Relaxed surfaces of KMo3O8 (C2/c)

Miller indices refer to the conventional cell with roughly a = 9.9 Å, b = 5.6 Å, c = 14.1 Å, beta = 90.5°. A slab's termination, or an adsorbate's site, needn't be the most stable one. Unless it was free, the lattice is the bulk crystal's, which may come from another functional.

A (001) slab (4 K, 12 Mo and 32 O atoms), relaxed in r2SCAN+U with the first 22 atoms held:
48
Lattice="5.7477 0 0 0 10.059 0 0 0 29.9163" pbc="T T F"
O 1.254 4.175 12.358
O 4.128 9.205 12.358
O 5.543 1.664 12.605
O 2.669 6.693 12.605
O 4.117 4.217 12.841
O 1.243 9.246 12.841
Mo 5.651 3.353 13.165
Mo 2.777 8.383 13.165
O 0.214 3.364 14.86
O 3.088 8.393 14.86
K 5.434 0.032 14.958
K 2.56 5.062 14.958
O 3.088 1.73 15.056
O 0.214 6.76 15.056
Mo 2.777 1.74 16.752
Mo 5.651 6.77 16.752
O 1.243 0.877 17.075
O 4.117 5.906 17.075
O 2.669 3.43 17.311
O 5.543 8.46 17.311
O 4.128 0.919 17.558
O 1.254 5.948 17.558
O 2.769 1.946 7.892
K 3.252 4.79 7.879
O 5.475 6.529 7.921
Mo 2.974 1.694 9.586
Mo 0.113 6.665 9.601
O 4.469 0.788 9.903
O 1.684 5.823 9.857
O 0.212 8.346 10.147
O 3.157 3.353 10.229
O 1.583 0.889 10.34
O 4.551 5.833 10.458
Mo 5.747 10.054 11.335
Mo 2.885 5.027 11.401
Mo 0.011 0.067 18.515
Mo 2.873 5.099 18.582
O 1.677 9.32 19.459
O 4.457 4.205 19.577
O 0.283 1.741 19.687
O 3.086 6.806 19.769
O 1.595 4.306 20.013
O 4.557 9.33 20.059
Mo 0.1 3.4 20.33
Mo 2.986 8.488 20.315
K 0.378 0.304 22.038
O 5.643 3.148 22.024
O 2.601 8.624 21.995

A (001) slab (4 K, 12 Mo and 32 O atoms), relaxed in r2SCAN+U with the first 20 atoms held:
48
Lattice="5.7477 0 0 0 10.059 0 0 0 29.8184" pbc="T T F"
O 1.254 4.175 12.358
O 4.128 9.205 12.358
O 5.543 1.664 12.605
O 2.669 6.693 12.605
O 4.117 4.217 12.841
O 1.243 9.246 12.841
Mo 5.651 3.353 13.165
Mo 2.777 8.383 13.165
O 0.214 3.364 14.86
O 3.088 8.393 14.86
K 5.434 0.032 14.958
K 2.56 5.062 14.958
O 3.088 1.73 15.056
O 0.214 6.76 15.056
Mo 2.777 1.74 16.752
Mo 5.651 6.77 16.752
O 1.243 0.877 17.075
O 4.117 5.906 17.075
O 2.669 3.43 17.311
O 5.543 8.46 17.311
O 2.594 1.515 7.862
O 5.312 7.062 7.913
K 0.254 9.804 7.894
K 3.252 5.313 7.965
Mo 2.964 1.664 9.563
Mo 0.082 6.796 9.62
O 4.52 0.823 9.862
O 1.64 5.852 9.886
O 3.081 3.381 9.998
O 0.488 8.52 10.116
O 4.475 5.766 10.283
O 1.646 0.92 10.459
Mo 2.872 5.041 11.341
Mo 0.019 10.054 11.388
O 1.261 5.941 17.546
O 4.124 0.928 17.561
Mo 2.893 5.085 18.543
Mo 0.008 0.057 18.575
O 4.545 4.223 19.338
O 1.66 9.222 19.394
O 3.14 6.685 19.569
O 0.239 1.741 19.727
O 1.729 4.249 19.835
O 4.512 9.258 19.976
Mo 0.126 3.434 20.236
Mo 2.98 8.396 20.25
O 5.588 3.523 21.89
O 2.646 8.327 21.896
